Relaxed structures from a DFT study of these cases:
- a top Si atom (originally bonded to 4 O) carrying 3 HCOO (the surface has 3 H on its O atoms) on amorphous SiO2 with 1.4 free OH per nm²
- a top Si atom (originally bonded to 4 O) carrying 4 HCOO (the surface has 4 H on its O atoms) on amorphous SiO2 with 1.4 free OH per nm²
- a top Si atom (originally bonded to 4 O) on amorphous SiO2 with 1.4 free OH per nm²

They can include metastable forms and reference structures, such as a clean host or a free molecule. Learned potentials proposed many of the starting structures, and made any amorphous part.

A slab (H12O58Si28), relaxed in r2SCAN+rVV10 with the first 34 atoms held:
98
Lattice="12.0481 0 0 -0.1842 12.0409 0 0 0 30" pbc="T T F"
H 6.495 8.504 6
H 1.397 2.37 6.221
H 5.891 4.253 6.189
H 11.44 11.547 6.235
O 0.269 11.591 6.618
O 0.771 2.226 6.933
O 8.161 3.645 7.092
H 10.633 4.226 7.212
Si 6.606 3.958 7.436
Si 6.571 8.685 7.449
Si 0.771 0.764 7.654
O 7.192 10.182 7.744
H 2.94 4.14 7.884
Si 9.444 3.98 8.027
O 5.941 2.668 8.148
O 7.549 7.546 8.092
O 5.076 8.57 8.086
O 2.237 0.405 8.21
O 6.488 5.182 8.481
O 9.145 0.083 8.704
O 11.695 0.874 8.784
O 9.067 5.368 8.81
O 3.884 10.753 8.875
O 9.703 2.679 8.951
Si 7.654 6.183 8.968
Si 7.948 10.878 9.001
Si 3.326 0.06 9.346
Si 10.2 1.178 9.301
Si 4.285 9.267 9.312
O 8.806 9.659 9.647
O 2.968 8.441 9.835
O 6.863 11.426 10.101
O 5.329 9.28 10.562
O 2.308 11.819 10.685
Si 2.898 4.269 9.366
O 4.472 1.159 9.649
Si 5.316 2.533 9.644
O 2.862 5.86 9.554
O 4.296 3.729 9.982
O 1.7 3.553 10.225
O 7.404 6.431 10.534
Si 2.856 7.042 10.63
O 6.493 2.675 10.758
O 10.286 1.01 10.882
Si 9.226 9.593 11.23
O 1.467 6.952 11.442
O 4.216 6.996 11.539
O 9.033 3.175 11.671
O 9.126 8.063 11.689
O 10.646 10.186 11.689
Si 7.045 11.549 11.683
O 11.698 3.001 11.835
Si 1.246 3.249 11.774
Si 7.879 7.065 11.935
Si 5.116 8.32 11.895
Si 10.318 2.198 11.987
Si 7.568 2.538 11.951
O 7.867 0.941 12.094
O 8.103 10.404 12.058
Si 2.051 0.241 12.196
O 2.03 1.893 12.275
O 6.55 7.835 12.492
O 11.287 6.035 12.649
O 5.737 11.507 12.619
O 0.376 11.798 12.632
O 1.506 4.616 12.663
Si 0.859 6.141 12.716
O 8.54 5.99 12.945
O 4.227 9.166 12.919
Si 11.331 10.686 13.089
O 2.91 11.553 13.215
O 10.121 1.428 13.37
O 7.07 3.042 13.402
Si 10.014 5.892 13.668
O 0.029 9.399 13.723
H 5.602 4.897 13.769
Si 3.59 10.247 13.932
O 1.303 7.052 13.993
Si 9.2 0.356 14.231
O 10.181 11.204 14.168
Si 6.021 11.706 14.243
O 10.202 4.44 14.352
O 7.641 11.417 14.377
O 5.415 5.275 14.635
H 9.712 7.898 14.648
Si 1.083 8.554 14.638
H 4.464 5.418 14.654
O 2.458 9.421 14.742
O 5.993 1.165 14.807
O 10.118 7.045 14.825
Si 7.154 2.317 14.894
O 4.844 10.767 14.864
H 9.605 4.152 15.048
O 8.576 1.558 15.205
H 6.34 4.172 15.729
O 6.938 3.447 16.002
O 0.544 8.386 16.147
H 11.828 7.806 16.235
